Relaxed crystal structures

NbRhTe5 (Cmcm), relaxed in r2SCAN+rVV10:
{"group": "Cmcm", "cell": {"a": 3.664, "b": 13.259, "c": 15.643}, "sites": [["Rh", "4a", 0, 0, 0], ["Nb", "4c", 0, 0.4855, 0.25], ["Te", "4c", 0, 0.8251, 0.25], ["Te", "8f", 0, 0.0979, 0.1457], ["Te", "8f", 0, 0.3886, 0.0785]]}

NbPdTe5 (Cmcm), relaxed in vdW-DF-cx:
{"group": "Cmcm", "cell": {"a": 3.673, "b": 13.134, "c": 15.677}, "sites": [["Pd", "4a", 0, 0, 0], ["Nb", "4c", 0, 0.4857, 0.25], ["Te", "4c", 0, 0.8224, 0.25], ["Te", "8f", 0, 0.1005, 0.1489], ["Te", "8f", 0, 0.3863, 0.083]]}

TaPdTe5 (Cmcm), relaxed in r2SCAN+rVV10:
{"group": "Cmcm", "cell": {"a": 3.717, "b": 13.608, "c": 15.564}, "sites": [["Pd", "4a", 0, 0, 0], ["Ta", "4c", 0, 0.4876, 0.25], ["Te", "4c", 0, 0.8308, 0.25], ["Te", "8f", 0, 0.0983, 0.15], ["Te", "8f", 0, 0.3905, 0.0815]]}

NbIrTe5 (Cmcm), relaxed in r2SCAN+rVV10:
{"group": "Cmcm", "cell": {"a": 3.686, "b": 13.262, "c": 15.649}, "sites": [["Ir", "4a", 0, 0, 0], ["Nb", "4c", 0, 0.486, 0.25], ["Te", "4c", 0, 0.8264, 0.25], ["Te", "8f", 0, 0.0986, 0.1456], ["Te", "8f", 0, 0.3885, 0.0775]]}

CoNbTe5 (Cmcm), relaxed in r2SCAN+rVV10:
{"group": "Cmcm", "cell": {"a": 3.622, "b": 13.149, "c": 15.27}, "sites": [["Co", "4a", 0, 0, 0], ["Nb", "4c", 0, 0.484, 0.25], ["Te", "4c", 0, 0.8224, 0.25], ["Te", "8f", 0, 0.097, 0.1416], ["Te", "8f", 0, 0.3917, 0.0713]]}

PdVTe5 (Cmcm), no spin, relaxed in r2SCAN+rVV10:
{"group": "Cmcm", "cell": {"a": 3.64, "b": 13.245, "c": 15.512}, "sites": [["Pd", "4a", 0, 0, 0], ["V", "4c", 0, 0.4849, 0.25], ["Te", "4c", 0, 0.8311, 0.25], ["Te", "8f", 0, 0.0952, 0.1534], ["Te", "8f", 0, 0.3872, 0.0847]]}

PtVTe5 (Cmcm), no spin, relaxed in r2SCAN+rVV10:
{"group": "Cmcm", "cell": {"a": 3.678, "b": 13.235, "c": 15.416}, "sites": [["Pt", "4a", 0, 0, 0], ["V", "4c", 0, 0.4869, 0.25], ["Te", "4c", 0, 0.8338, 0.25], ["Te", "8f", 0, 0.0973, 0.1513], ["Te", "8f", 0, 0.3883, 0.0832]]}
